Relaxed structures: Fm-3m Au(100) on P4/nmm LaOBr(001)

2 cells of Au(100) on 1 of LaOBr(001), with [010] along [100]; the film is strained by +0.8% and +0.8% in the plane and −1.3% along its normal. The learned potential PET-MAD placed the film on the substrate, for up to three pairs of terminations. DFT then relaxed up to 6 Å on each side of the interface, with the rest of the substrate held and the rest of the film rigid, and the same atoms of each slab alone.

The interface (12 Au, 6 Br, 6 La and 6 O atoms), relaxed in r2SCAN+rVV10:
30
Lattice="4.1433 0 0 0 4.1433 0 0 0 48" pbc="T T F"
Br 2.07 0.003 7.422
La 0.003 2.072 9.01
O 0.007 0.002 10.207
O 2.076 2.072 10.205
La 2.073 0.003 11.408
Br 0 2.072 12.899
Br 2.072 0 14.924
La 0 2.072 16.418
O 0 0 17.612
O 2.072 2.072 17.612
La 2.072 0 18.807
Br 0 2.072 20.3
Br 2.072 0 22.325
La 0 2.072 23.801
O 0 0 24.997
O 2.072 2.072 24.997
La 2.072 0 26.184
Br 0 2.072 27.7
Au 2.055 0.054 30.655
Au 4.126 2.13 30.679
Au 4.127 0.056 32.671
Au 2.055 2.127 32.671
Au 2.055 0.055 34.682
Au 4.127 2.127 34.67
Au 4.126 0.055 36.686
Au 2.054 2.127 36.686
Au 2.05 0.048 38.724
Au 4.121 2.12 38.724
Au 4.122 0.049 40.729
Au 2.051 2.12 40.729

The slab of P4/nmm LaOBr(001) alone (6 Br, 6 La and 6 O atoms), relaxed in r2SCAN+rVV10:
18
Lattice="4.1433 0 0 0 4.1433 0 0 0 33.6" pbc="T T F"
Br 2.07 0.003 6.608
La 0.003 2.072 8.196
O 0.007 0.002 9.393
O 2.076 2.072 9.391
La 2.073 0.003 10.594
Br 0 2.072 12.085
Br 2.072 0 14.11
La 0 2.072 15.604
O 0 0 16.798
O 2.072 2.072 16.798
La 2.072 0 17.992
Br 0 2.072 19.486
Br 2.072 0 21.511
La 4.143 2.071 23.01
O 0.001 0 24.204
O 2.073 2.071 24.204
La 2.072 0 25.396
Br 0 2.071 26.982

The strained slab of Fm-3m Au(100) alone (12 Au atoms), relaxed in r2SCAN+rVV10:
12
Lattice="4.1433 0 0 0 4.1433 0 0 0 24" pbc="T T F"
Au 2.051 0.054 6.987
Au 4.123 2.126 6.987
Au 4.122 0.054 8.991
Au 2.05 2.126 8.991
Au 2.05 0.054 10.999
Au 4.121 2.126 10.998
Au 4.121 0.054 13.012
Au 2.05 2.125 13.012
Au 2.045 0.047 15.05
Au 4.116 2.119 15.05
Au 4.117 0.048 17.055
Au 2.046 2.119 17.055
